Relaxed structures: amorphous In42Si29Zn29 oxide

A learned potential made each cell by melting and quenching, and DFT then relaxed it at 0 K.

A cell of the glass, with its volume free (In16O59Si12Zn11), relaxed in r2SCAN+rVV10:
98
Lattice="10.7219 0 0 0 10.7219 0 0 0 10.7219" pbc="T T T"
O 2.12 10.128 0.034
Zn 4.699 3.296 0.182
O 10.152 0.188 0.341
Zn 1.189 1.067 0.403
O 6.179 0.867 0.522
In 4.185 10.653 0.517
In 8.05 3.968 0.565
O 8.346 6.038 0.629
O 3.845 7.207 0.789
In 1.904 8.143 0.951
O 9.036 8.66 1.021
O 3.287 4.214 1.189
O 6.044 4.16 1.291
O 0.608 6.499 1.41
In 7.382 7.706 1.635
Si 9.898 9.882 1.579
In 4.446 5.6 2.12
O 8.296 2.587 2.155
O 0.586 9.266 2.186
O 1.232 1.48 2.278
Zn 2.264 3.122 2.274
O 0.437 3.995 2.301
O 3.491 9.78 2.344
In 7.288 0.715 2.381
O 6.496 9.564 2.442
Si 0.747 5.516 2.688
O 9.248 0.062 2.791
O 5.865 7.008 2.885
In 10.123 2.252 3.217
Zn 6.562 3.594 3.165
O 2.231 5.946 3.327
In 1.725 10.55 3.42
In 4.98 8.874 3.613
O 6.179 1.794 3.902
O 7.854 4.833 3.944
O 5.012 4.791 4.016
O 10.491 5.956 3.971
O 2.484 3.086 4.257
O 9.954 3.623 4.824
Si 9.213 5.129 4.844
In 6.466 6.159 4.843
O 3.07 0.55 4.866
O 0.059 1.064 4.925
Zn 3.297 4.76 4.887
O 3.528 8.14 4.869
In 1.391 7.195 4.985
O 1.076 9.239 4.974
O 8.58 6.742 5.302
Si 2.993 2.076 5.409
O 6.216 8.197 5.364
Si 5.93 1.9 5.523
O 4.478 2.605 5.862
Zn 2.837 9.66 6.014
In 10.199 10.082 5.997
O 5.678 0.388 6.083
Zn 0.137 2.581 6.199
O 7.092 2.71 6.242
O 2.375 5.784 6.208
O 8.21 9.858 6.18
Zn 4 7.131 6.527
O 9.068 5.002 6.625
O 10.65 7.292 6.636
Si 7.088 8.801 6.616
O 2.061 2.328 6.732
O 5.279 5.68 6.703
Si 9.15 6.669 7.009
O 2.564 8.13 7.356
O 7.809 7.591 7.49
O 3.523 10.721 7.62
Si 5.155 10.67 7.58
O 5.898 9.234 7.674
In 8.001 3.549 7.831
O 9.937 2.773 7.934
O 0.294 10.267 7.915
In 1.316 6.425 8.047
Si 5.272 5.238 8.286
In 2.898 2.572 8.633
O 1.314 4.426 8.624
O 5.63 1.027 8.686
O 6.833 5.088 8.747
O 9.532 6.392 8.675
O 4.493 3.91 8.797
In 2.054 9.474 8.817
O 4.528 6.53 9.001
Si 0.131 3.422 9.153
Zn 9.725 10.614 9.211
O 7.896 10.655 9.313
Zn 7.724 6.756 9.467
O 1.043 2.147 9.595
O 7.488 2.588 9.703
O 1.195 7.635 9.747
Si 6.884 1.062 9.75
O 4.264 9.114 9.788
Si 4.754 7.637 10.192
O 9.921 4.107 10.269
O 3.592 1.779 10.475
O 6.33 7.627 10.527
Zn 10.206 6.248 10.573

A cell of the glass, with its volume free (In18O61Si11Zn12), relaxed in r2SCAN+rVV10:
102
Lattice="10.8352 0 0 0 10.8352 0 0 0 10.8352" pbc="T T T"
Zn 5.93 6.452 0.045
O 4.017 5.694 0.123
O 2.331 9.33 0.077
In 9.109 5.803 0.22
Si 9.889 8.623 0.287
Zn 5.742 9.82 0.551
O 1.16 1.422 0.835
O 10.664 7.17 0.907
O 9.916 4.024 1.046
O 7.313 5.907 1.318
O 8.763 0.962 1.381
Si 5.632 2.206 1.405
O 2.526 7.295 1.517
Si 3.351 5.8 1.63
Si 2.823 8.946 1.609
O 5.673 0.634 1.711
Zn 2.381 2.828 1.722
O 2.143 4.755 1.782
O 4.309 2.999 1.898
O 9.99 9.204 1.933
Zn 0.331 0.068 1.969
O 4.357 9.15 1.968
O 7.05 9.111 2.131
In 8.738 2.875 2.192
O 6.719 3.063 2.282
O 1.868 9.779 2.63
O 4.554 5.982 2.668
Zn 10.803 7.453 2.793
Zn 8.527 10.3 2.756
In 7.199 7.198 2.973
In 5.664 10.065 3.441
O 2.27 1.978 3.487
In 5.25 4.192 3.582
O 10.354 0.681 3.692
Zn 2.488 0.106 4.033
O 9.13 6.794 3.97
O 8.69 3.255 4.221
O 7.474 0.121 4.319
O 1.092 7.327 4.275
O 6.553 5.673 4.382
O 3.363 4.357 4.542
Si 2.323 3.113 4.635
O 0.939 3.944 4.695
O 4.252 10.818 4.667
Zn 2.051 5.821 4.826
O 6.513 8.396 4.765
O 5.68 2.758 5.09
Si 10.372 0.122 5.203
In 8.424 5.214 5.175
Zn 10.357 2.946 5.266
In 7.499 1.911 5.394
Zn 10.445 7.702 5.379
O 9.621 9.528 5.365
O 1.143 0.021 5.684
O 2.635 2.248 5.989
In 5.853 6.904 6.089
In 4.591 1.299 6.188
O 9.626 1.29 6.157
In 7.549 9.639 6.196
O 3.879 6.679 6.342
O 9.53 4.18 6.548
O 1.499 5.914 6.835
O 6.59 0.59 6.914
O 7.185 5.534 6.976
O 3.304 9.978 7.118
O 9.906 7.181 7.191
Si 1.751 10.377 7.193
Si 2.939 6.155 7.541
O 6.212 8.505 7.526
O 0.725 9.166 7.458
In 10.639 5.286 7.929
Zn 9.387 2.441 7.965
In 2.359 2.795 7.952
O 7.43 3.024 8.038
O 8.841 9.406 8.004
O 4.461 2.218 8.075
Si 10.204 8.531 8.075
O 3.325 4.718 8.186
O 1.614 0.687 8.348
O 0.359 3.197 8.309
Si 7.357 4.656 8.355
In 4.395 8.918 8.611
O 2.933 7.318 8.727
In 6.15 1.301 8.933
O 8.754 5.099 9.108
O 6.141 5.08 9.347
Zn 7.394 8.747 9.256
O 10.725 8.138 9.582
O 9.445 1.871 9.841
In 4.426 3.947 9.824
O 4.56 10.727 9.772
O 0.579 5.327 9.891
O 7.443 0.022 10.031
O 2.644 2.765 10.125
O 5.682 8.241 10.185
In 2.59 0.549 10.253
In 1.611 7.044 10.369
In 0.4 3.187 10.464
O 9.965 10.206 10.548
Si 8.881 0.575 10.612
O 5.793 2.517 10.639
O 8.466 7.94 10.687

A cell of the glass, with its volume free (In16O60Si12Zn12), relaxed in r2SCAN+rVV10:
100
Lattice="11.003 0 0 0 11.003 0 0 0 11.003" pbc="T T T"
O 4.157 10.238 0.036
In 7.812 5.266 0.158
O 1.219 6.924 0.202
Zn 2.253 3.41 0.286
Si 0.102 5.729 0.362
O 0.97 10.071 0.401
O 9.475 0.059 0.455
Zn 5.502 2.254 0.758
O 1.143 1.869 0.944
In 5.342 8.678 0.898
In 2.656 0.305 0.957
O 6.277 4.045 0.953
O 7.278 9.678 0.968
Si 10.627 10.283 1.314
O 6.74 7.013 1.368
O 3.832 1.88 1.554
In 5.074 5.582 1.597
O 3.172 4.574 1.65
O 6.802 1.366 1.906
O 10.122 8.856 1.852
O 0.294 5.335 1.954
In 2.165 6.339 2.202
O 3.791 7.731 2.174
Si 0.317 1.885 2.344
O 9.997 2.728 2.252
In 8.144 8.223 2.389
In 7.979 2.878 2.504
O 8.285 4.947 2.542
O 10.995 0.238 2.615
O 5.245 9.549 2.908
O 2.693 10.225 2.891
Zn 3.155 2.89 3.011
Zn 6.562 10.962 3.136
Si 3.728 8.996 3.262
O 1.427 7.74 3.411
O 1.432 2.098 3.541
In 10.087 5.318 3.628
O 5.385 5.564 3.699
O 8.165 9.908 3.693
Zn 10.703 8.418 3.805
O 9.165 7.226 3.903
Zn 7.218 5.244 4.17
O 2.811 5.495 4.329
In 1.508 0.105 4.468
O 7.254 3.125 4.523
O 4.288 3.268 4.573
Si 4.262 4.907 4.687
O 3.674 8.556 4.844
O 10.17 3.668 4.872
O 6.184 0.149 5.248
In 1.955 7.286 5.391
O 0.746 9.241 5.351
O 3.319 0.41 5.512
O 0.196 6.095 5.451
In 5.764 2.144 5.671
In 7.873 9.881 5.681
Zn 4.945 9.611 5.861
O 0.184 0.835 6.028
O 7.893 5.508 5.974
Zn 0.634 4.282 6.095
In 8.637 3.435 6.218
O 4.77 5.253 6.213
O 6.487 8.51 6.337
Zn 9.792 6.194 6.714
O 1.592 2.976 6.984
Zn 0.174 10.068 6.975
Si 3.373 0.579 7.099
O 7.174 2.413 7.249
O 2.415 6.167 7.151
Si 0.786 1.643 7.338
In 6.91 6.747 7.265
O 9.147 9.958 7.293
O 4.168 2.003 7.427
Si 3.852 5.619 7.538
O 9.978 4.43 7.572
O 4.369 10.418 7.669
O 1.927 0.48 7.83
O 8.878 7.397 7.852
O 4.74 6.884 8.129
Si 9.406 8.802 8.441
O 10.639 1.69 8.459
O 4.093 4.388 8.577
O 0.045 8.829 8.574
Si 4.052 2.792 8.909
Zn 7.313 2.293 9.174
In 10.294 3.468 9.374
O 6.774 6.098 9.376
In 5.358 10.681 9.447
Si 5.457 7.042 9.613
O 5.364 2.134 9.696
O 5.87 8.607 9.719
O 7.306 0.321 9.831
O 2.79 2.384 9.767
O 8.762 9.121 9.873
O 8.427 3.429 10.22
Zn 0.829 8.502 10.287
O 0.672 4.435 10.533
O 4.515 6.672 10.849
Si 8.178 10.338 10.795
O 9.635 6.158 10.917

A cell of the glass, with its volume free (In18O63Si12Zn12), relaxed in r2SCAN+rVV10:
105
Lattice="11.0042 0 0 0 11.0042 0 0 0 11.0042" pbc="T T T"
O 6.807 8.365 0.044
Zn 1.179 9.467 0.008
O 7.035 10.966 0.045
In 5.072 3.47 0.052
Si 5.929 9.737 0.309
O 1.837 0.325 0.381
In 9.19 8.284 0.378
Si 9.489 4.96 0.724
In 6.432 6.397 0.796
In 9.134 0.541 0.875
Zn 3.501 6.051 0.915
O 8.636 6.353 0.966
O 0.246 7.856 0.989
O 4.641 1.791 1.146
O 8.652 3.732 1.341
O 0.018 4.856 1.326
O 1.758 2.806 1.588
Si 1.401 1.2 1.704
O 5.049 4.999 1.684
O 2.499 8.851 1.661
O 5.382 9.914 1.818
O 8.586 9.641 1.87
O 10.8 1.089 2.05
Si 1.379 7.757 2.141
O 2.157 6.306 2.249
O 7.942 1.294 2.535
O 2.326 0.72 2.967
In 3.95 2.361 2.993
In 7.565 3.436 3
O 6.523 6.712 2.994
In 3.603 10.02 2.986
Zn 6.454 0.112 3.05
In 1.171 4.534 3.097
Si 8.526 9.274 3.447
O 8.981 7.719 3.587
O 0.862 8.167 3.63
Zn 4.923 5.243 3.658
O 4.815 0.705 3.916
In 9.663 1.365 3.855
O 5.743 3.411 3.908
O 3.056 3.987 3.943
O 8.472 5.169 3.972
Si 7.813 6.651 3.982
O 7.032 9.491 4.021
O 9.55 10.281 4.186
O 0.091 3.219 4.427
O 0.271 5.798 4.675
O 8.326 2.671 4.916
Zn 5.719 8.206 4.857
O 4.107 9.286 4.856
Si 0.7 7.327 5.026
O 4.588 6.518 5.08
O 0.108 0.922 5.319
Zn 6.516 2.247 5.548
O 7.289 7.034 5.476
In 9.609 4.625 5.63
Si 0.434 2.416 5.847
O 2.146 7.381 5.755
In 4.355 0.076 5.937
Zn 3.344 3.547 5.851
O 10.766 8.102 6.078
In 10.468 10.106 6.069
O 6.482 0.254 6.167
Si 3.479 6.624 6.244
O 4.716 2.234 6.342
O 1.879 2.415 6.537
O 3.115 5.157 6.835
O 8.579 9.539 6.833
O 10.35 3.074 6.88
Si 7.178 10.269 7.242
O 9.609 5.905 7.26
In 8.16 7.449 7.354
O 2.925 10.695 7.384
O 6.248 8.995 7.605
O 3.823 7.45 7.667
O 10.992 0.002 7.859
Zn 2.522 8.955 7.963
O 7.691 3.837 8.075
Zn 4.666 2.413 8.225
In 1.62 1.186 8.359
O 7.564 0.207 8.497
O 6.74 6.419 8.495
O 5.108 4.333 8.556
Si 6.661 4.831 8.84
In 10.865 6.591 8.83
In 9.51 3.174 8.871
In 3.458 5.62 8.964
Zn 10.352 9.653 8.958
Zn 5.4 8.014 9.064
O 9.334 7.968 9.205
O 1.141 8.525 9.199
O 1.416 5.428 9.252
O 3.225 1.922 9.386
O 0.332 2.432 9.556
O 5.905 1.955 9.676
Si 7.197 1.039 9.808
O 9.805 4.888 10.109
O 8.558 1.805 10.247
O 4.743 9.941 10.228
O 4.54 6.851 10.448
O 6.726 4.704 10.497
Zn 3.78 0.624 10.728
In 1.242 3.857 10.718
O 3.242 4.44 10.773
O 10.179 10.107 10.811

A cell of the glass, with its volume free (In18O63Si12Zn12), relaxed in r2SCAN+rVV10:
105
Lattice="11.0233 0 0 0 11.0233 0 0 0 11.0233" pbc="T T T"
O 10.121 0.336 0.057
O 1.558 4.71 0.055
O 1.346 10.162 0.071
In 2.927 3.098 0.24
Si 0.643 0.504 0.531
O 4.147 1.362 0.582
Zn 6.281 6.558 0.727
O 7.697 5.154 0.752
Si 9.294 5.309 0.809
O 7.458 10.722 0.777
O 9.752 8.876 0.909
O 7.175 2.351 1.111
O 0.964 7.312 1.101
O 6.801 8.359 1.082
O 9.906 3.902 1.438
Si 10.619 7.809 1.75
O 9.618 6.497 1.879
In 2.149 5.541 1.989
O 3.546 7.033 1.966
O 3.661 9.651 1.956
O 0.735 0.63 2.136
O 2.873 3.571 2.28
In 8.268 9.428 2.383
In 4.062 0.64 2.492
In 7.193 4.199 2.547
O 6.058 6.015 2.621
Zn 7.104 1.279 2.754
Si 3.614 8.307 2.906
O 10.544 8.336 3.291
O 8.539 0.171 3.419
Zn 10.464 3.931 3.362
O 6.093 2.842 3.541
O 0.747 5.484 3.546
O 5.648 0.116 3.711
Si 0.973 1.054 3.667
Si 6.251 7.087 3.808
O 7.703 7.878 3.756
O 5.01 8.207 3.848
O 2.623 1.061 3.906
O 0.6 2.59 3.991
O 8.802 4.865 4.083
Zn 10.009 6.461 4.079
O 2.52 8.48 4.132
In 2.703 3.238 4.418
O 3.558 5.121 4.516
O 0.188 0.066 4.661
In 0.537 9.075 5.042
In 1.845 6.054 5.345
O 6.279 6.365 5.258
Si 6.028 11.007 5.309
Zn 5.93 2.949 5.426
In 9.054 0.142 5.45
O 7.116 9.872 5.614
O 0.061 7.035 5.71
Zn 8.038 8.25 5.729
O 6.759 1.269 5.947
Zn 7.94 5.353 5.896
In 3.866 8.848 5.907
Zn 4.758 5.392 6.012
O 4.044 2.668 6.058
O 9.718 9.269 6.122
O 1.556 4.138 6.175
O 4.679 10.692 6.186
O 3.411 6.961 6.441
O 7.065 3.885 6.613
O 1.909 9.506 6.628
O 9.366 1.601 6.79
O 8.297 6.921 7.132
O 2.268 1.069 7.228
Zn 10.167 7.602 7.348
Si 3.49 2.13 7.505
Si 1.565 4.211 7.794
O 5.32 8.467 7.787
Si 1.87 10.615 7.843
In 7.757 2.369 7.891
O 4.827 5.174 7.971
Zn 10.677 1.604 8.161
O 1.714 5.759 8.263
O 2.82 3.337 8.385
O 0.259 3.486 8.392
In 5.303 10.571 8.388
O 4.609 1.557 8.51
In 3.849 6.992 8.476
Zn 7.02 7.592 8.495
O 0.369 10.828 8.468
O 3.102 10.164 8.822
O 10.859 7.98 9.044
O 6.953 0.791 9.196
O 6.758 3.671 9.291
Si 5.596 4.784 9.364
O 9.272 2.329 9.536
O 7.838 9.041 9.67
O 5.997 6.337 9.831
In 10.092 9.614 9.929
In 0.968 6.565 10.078
O 2.905 7.496 10.16
In 10.791 3.471 10.439
O 10.025 5.53 10.41
O 5.314 9.746 10.388
In 5.8 2.106 10.471
O 4.658 4.091 10.548
In 3.231 9.405 10.848
O 1.194 1.902 10.891
Si 6.841 9.49 10.92
Zn 8.421 1.303 10.959

A cell of the glass, with its volume free (In16O60Si12Zn12), relaxed in r2SCAN+rVV10:
100
Lattice="11.038 0 0 0 11.038 0 0 0 11.038" pbc="T T T"
Zn 5.983 1.436 0.005
O 7.959 5.187 0.165
Zn 3.852 6.826 0.217
O 9.972 9.854 0.292
In 6.56 8.17 0.442
O 2.242 9.465 0.381
O 7.594 0.136 0.703
O 5.242 9.747 1.026
O 0.928 1.056 1.051
O 5.534 6.44 1.218
O 2.26 6.216 1.312
O 6.501 2.562 1.482
O 1.051 3.723 1.575
In 6.357 4.552 1.605
In 9.403 6.127 1.559
O 9.72 2.494 1.77
Zn 1.723 8.139 1.768
Si 0.267 2.329 1.876
O 10.871 7.512 1.851
O 8.044 7.931 1.992
Zn 9.845 9.076 2.068
In 8.094 1.407 2.324
Si 4.492 9.634 2.465
O 3.67 8.239 2.56
Zn 1.832 0.332 2.725
Zn 1.289 5.367 2.79
O 3.707 11.035 2.788
O 7.969 5.084 2.858
O 4.494 4.6 2.971
Zn 4.491 6.567 3.046
O 9.168 10.608 3.057
O 1.247 9.606 3.213
O 0.731 1.874 3.42
O 10.452 5.186 3.51
O 5.703 9.721 3.552
In 7.102 8.212 3.85
O 6.988 1.336 4.094
Si 8.98 4.804 4.105
In 5.05 0.68 4.297
Si 3.763 4.021 4.313
O 2.167 4.494 4.323
O 5.774 6.867 4.477
O 1.476 7.319 4.497
O 3.984 2.439 4.648
O 9.075 3.252 4.591
Si 0.954 8.854 4.617
Si 9.285 10.193 4.605
Zn 0.102 3.124 4.674
O 10.342 8.96 4.746
O 7.948 9.501 5.208
O 8.458 5.81 5.277
O 9.576 0.53 5.463
O 4.366 4.718 5.656
In 7.694 2.236 5.8
In 1.362 5.864 5.917
O 4.106 10.64 5.87
O 1.422 9.561 6.011
In 6.2 5.778 6.165
O 0.08 4.179 6.285
O 6.676 3.799 6.606
O 5.927 1.111 6.728
In 4.766 2.942 6.896
In 2.313 0.041 7.141
Si 9.963 0.53 7.072
In 9.277 6.197 7.133
Si 5.156 10.746 7.14
O 0.378 1.19 7.235
O 0.07 7.058 7.186
Zn 8.015 9.117 7.185
O 7.432 7.24 7.344
O 2.93 2.024 7.482
O 2.383 5.036 7.498
O 6.179 9.561 7.456
O 9.711 10.024 7.516
O 8.855 1.692 7.572
Zn 0.358 8.858 7.648
In 1.162 3.188 7.731
O 4.768 6.33 7.77
Zn 5.785 7.867 8.394
O 4.082 10.693 8.369
Si 3.683 5.329 8.454
O 8.785 5.011 8.616
O 4.399 3.89 8.781
O 1.325 10.088 8.771
Si 8.391 1.842 9.214
O 6.827 1.862 9.356
Zn 3.362 2.34 9.599
O 9.145 0.455 9.657
O 1.552 3.124 9.729
O 2.999 5.872 9.827
O 9.214 2.986 10.006
Si 9.064 4.614 10.121
O 4.9 8.125 10.081
O 7.76 9.117 10.058
In 3.944 10.06 10.373
In 0.719 10.633 10.643
O 4.125 1.083 10.742
Si 8.555 10.379 10.704
O 10.414 5.305 10.784
In 1.427 4.85 10.887
